Relaxed structures: Pm-3m TbHg(111) on Cmce Ga(100)

3 cells of TbHg(111) on 2 of Ga(100), with [11-2] along [01-1]; the film is strained by −0.9% and −3.5% in the plane and +2.0% along its normal. The learned potential PET-MAD placed the film on the substrate, for up to three pairs of terminations. DFT then relaxed up to 6 Å on each side of the interface, with the rest of the substrate held and the rest of the film rigid, and the same atoms of each slab alone.

The interface (48 Ga, 18 Hg and 18 Tb atoms), relaxed in r2SCAN+rVV10:
84
Lattice="4.4828 7.5639 0 -4.4828 7.5639 0 0 0 38.4" pbc="T T F"
Ga -0.219 2.523 6.787
Ga 0.223 5.031 6.794
Ga -2.021 6.302 6.793
Ga 2.462 6.302 6.793
Ga -2.462 8.813 6.793
Ga 2.021 8.813 6.793
Ga -0.219 10.086 6.787
Ga 0.223 12.595 6.794
Ga 0.451 1.16 9.044
Ga -2.688 4.936 9.05
Ga 1.794 4.936 9.05
Ga -0.444 6.408 9.04
Ga 0.451 8.724 9.044
Ga -1.79 10.186 9.04
Ga 2.692 10.186 9.04
Ga -0.444 13.972 9.04
Ga -0.377 2.603 11.262
Ga 0.377 4.961 11.262
Ga -1.864 6.385 11.262
Ga 2.619 6.385 11.262
Ga -2.619 8.743 11.262
Ga 1.864 8.743 11.262
Ga -0.377 10.167 11.262
Ga 0.377 12.525 11.262
Ga 0.362 1.163 13.427
Ga 1.843 4.955 13.441
Ga 0.413 8.795 13.406
Ga -0.386 6.468 13.46
Ga -1.903 10.165 13.513
Ga -0.355 13.926 13.543
Ga -2.67 4.94 13.552
Ga 2.716 10.146 13.636
Ga -0.236 4.312 14.999
Ga -0.161 10.336 15.483
Ga -2.619 8.72 15.646
Ga 2.508 6.163 15.666
Ga 2.139 8.638 15.765
Ga -1.681 6.37 15.879
Ga 0.412 12.715 15.978
Ga -0.041 2.071 16.996
Ga 1.136 4.501 17.102
Ga -0.178 8.494 17.204
Ga -2.826 5.944 18.241
Ga 2.281 9.399 18.337
Ga -1.825 10.322 18.356
Ga -0.246 6.244 18.456
Tb 3.122 6.134 18.669
Ga -3.455 8.242 19.211
Ga 0.8 11.381 19.181
Tb -0.061 3.574 19.735
Tb -0.01 8.698 20.123
Hg -1.722 6.188 21.029
Hg 3.046 8.428 20.958
Hg -1.503 11.454 21.012
Tb 1.253 6.117 22.035
Tb -3.081 8.79 22.12
Tb 1.441 11.181 22.142
Hg -0.165 13.738 22.795
Hg -0.13 3.648 23.313
Hg -0.115 8.708 23.311
Tb -1.733 6.201 24.198
Tb 2.856 8.615 24.18
Tb -1.602 11.302 24.23
Hg 1.31 6.186 25.308
Hg -3.172 8.707 25.308
Hg 1.31 11.229 25.308
Tb -0.184 3.665 26.396
Tb -0.184 8.707 26.396
Tb -0.184 13.75 26.396
Hg -1.692 6.188 27.464
Hg 2.791 8.709 27.464
Hg -1.692 11.231 27.464
Tb 1.285 6.184 28.55
Tb -3.198 8.705 28.55
Tb 1.285 11.226 28.55
Hg -0.224 3.666 29.72
Hg -0.224 8.709 29.72
Hg -0.224 13.751 29.72
Tb -1.724 6.186 30.726
Tb 2.759 8.708 30.726
Tb -1.724 11.229 30.726
Hg 1.228 6.185 31.621
Hg -3.255 8.706 31.621
Hg 1.227 11.228 31.621

The strained slab of Pm-3m TbHg(111) alone (18 Hg and 18 Tb atoms), relaxed in r2SCAN+rVV10:
36
Lattice="4.4828 7.5639 0 -4.4828 7.5639 0 0 0 25.6" pbc="T T F"
Tb -0.098 3.683 7.08
Tb -0.098 8.726 7.08
Tb -0.098 13.768 7.08
Hg -1.604 6.205 7.868
Hg 2.878 8.726 7.868
Hg -1.604 11.247 7.868
Tb 1.367 6.205 9.07
Tb -3.115 8.726 9.07
Tb 1.367 11.247 9.07
Hg -0.147 3.684 10.209
Hg -0.147 8.727 10.209
Hg -0.147 13.77 10.209
Tb -1.657 6.206 11.255
Tb 2.825 8.728 11.255
Tb -1.657 11.249 11.255
Hg 1.34 6.207 12.322
Hg -3.142 8.728 12.322
Hg 1.34 11.25 12.322
Tb -0.154 3.686 13.41
Tb -0.154 8.728 13.41
Tb -0.154 13.771 13.41
Hg -1.662 6.209 14.478
Hg 2.821 8.73 14.478
Hg -1.662 11.252 14.478
Tb 1.315 6.204 15.564
Tb -3.168 8.726 15.564
Tb 1.315 11.247 15.564
Hg -0.194 3.687 16.734
Hg -0.194 8.729 16.734
Hg -0.194 13.772 16.734
Tb -1.694 6.207 17.74
Tb 2.789 8.728 17.74
Tb -1.694 11.25 17.74
Hg 1.258 6.206 18.635
Hg -3.225 8.727 18.635
Hg 1.258 11.248 18.635

The interface (48 Ga, 18 Hg and 18 Tb atoms), relaxed in r2SCAN+rVV10:
84
Lattice="4.4828 7.5639 0 -4.4828 7.5639 0 0 0 38.4" pbc="T T F"
Ga -0.219 2.523 6.756
Ga 0.223 5.031 6.763
Ga -2.021 6.302 6.762
Ga 2.462 6.302 6.762
Ga -2.462 8.813 6.761
Ga 2.021 8.813 6.761
Ga -0.219 10.086 6.756
Ga 0.223 12.595 6.763
Ga 0.451 1.16 9.012
Ga -2.688 4.936 9.018
Ga 1.794 4.936 9.018
Ga -0.444 6.408 9.008
Ga 0.451 8.724 9.012
Ga -1.79 10.186 9.008
Ga 2.692 10.186 9.008
Ga -0.444 13.972 9.008
Ga -0.377 2.603 11.23
Ga 0.377 4.961 11.23
Ga -1.864 6.385 11.23
Ga 2.619 6.385 11.23
Ga -2.619 8.743 11.23
Ga 1.864 8.743 11.23
Ga -0.377 10.167 11.23
Ga 0.377 12.525 11.23
Ga 0.348 1.142 13.407
Ga 1.897 4.971 13.427
Ga -0.362 6.404 13.42
Ga 0.32 8.762 13.427
Ga 2.548 10.192 13.354
Ga -0.346 13.914 13.449
Ga -2.603 4.993 13.477
Ga -1.917 10.168 13.462
Ga -0.401 2.681 15.463
Ga 0.4 5.008 15.599
Ga 2.749 6.39 15.642
Ga 1.815 8.683 15.576
Ga -1.831 6.431 15.693
Ga -2.714 8.737 15.717
Ga -0.493 10.176 15.694
Ga 0.528 12.437 15.803
Ga 2.04 4.729 17.624
Ga 2.449 10.326 17.56
Ga 0.056 1.298 17.744
Ga 0.33 8.779 17.811
Ga -0.203 6.271 17.861
Ga -0.403 13.973 17.976
Ga -2.572 5.213 18.199
Ga -1.971 9.912 18.178
Tb -0.292 3.879 19.868
Hg 1.971 6.073 19.949
Hg 1.251 10.277 20.051
Hg -3.421 8.63 20.235
Tb -0.544 7.852 20.514
Tb 0.336 13.173 20.81
Hg 2.93 8.245 21.825
Hg -1.562 10.734 21.855
Hg -1.48 5.561 22.231
Tb 1.507 5.706 22.932
Tb 1.375 10.582 23.023
Tb -3.168 8.303 23.114
Hg -0.108 3.268 24.04
Hg -0.155 8.116 23.993
Hg -0.051 13.203 24.088
Tb -1.622 5.676 25.207
Tb 2.861 8.197 25.207
Tb -1.622 10.718 25.207
Hg 1.366 5.676 26.295
Hg -3.116 8.197 26.295
Hg 1.366 10.718 26.295
Tb -0.146 3.153 27.334
Tb -0.146 8.195 27.334
Tb -0.146 13.238 27.334
Hg -1.653 5.677 28.519
Hg 2.83 8.198 28.519
Hg -1.653 10.72 28.519
Tb 1.31 5.67 29.59
Tb -3.172 8.191 29.59
Tb 1.31 10.713 29.59
Hg -0.188 3.151 30.889
Hg -0.188 8.193 30.889
Hg -0.188 13.236 30.889
Tb -1.7 5.673 31.667
Tb 2.782 8.195 31.667
Tb -1.7 10.716 31.667

The strained slab of Pm-3m TbHg(111) alone (18 Hg and 18 Tb atoms), relaxed in r2SCAN+rVV10:
36
Lattice="4.4828 7.5639 0 -4.4828 7.5639 0 0 0 25.6" pbc="T T F"
Hg 1.382 5.706 6.968
Hg -3.136 8.233 6.978
Hg 1.359 10.719 6.977
Tb -0.158 3.208 7.842
Tb -0.172 8.196 7.843
Tb -0.132 13.253 7.84
Hg 2.848 8.22 8.832
Hg -1.638 5.697 8.94
Hg -1.636 10.739 8.854
Tb 1.363 5.706 10.017
Tb -3.17 8.241 10.015
Tb 1.326 10.71 10.017
Hg -0.172 3.19 11.111
Hg -0.18 8.21 11.111
Hg -0.155 13.258 11.111
Tb -1.681 5.698 12.195
Tb 2.802 8.219 12.195
Tb -1.681 10.74 12.195
Hg 1.307 5.698 13.283
Hg -3.175 8.219 13.283
Hg 1.307 10.74 13.283
Tb -0.205 3.175 14.323
Tb -0.205 8.217 14.323
Tb -0.205 13.26 14.323
Hg -1.712 5.699 15.507
Hg 2.771 8.221 15.507
Hg -1.712 10.742 15.507
Tb 1.252 5.692 16.578
Tb -3.231 8.213 16.578
Tb 1.251 10.735 16.578
Hg -0.246 3.173 17.877
Hg -0.246 8.215 17.877
Hg -0.246 13.258 17.877
Tb -1.759 5.696 18.655
Tb 2.723 8.217 18.655
Tb -1.759 10.738 18.655
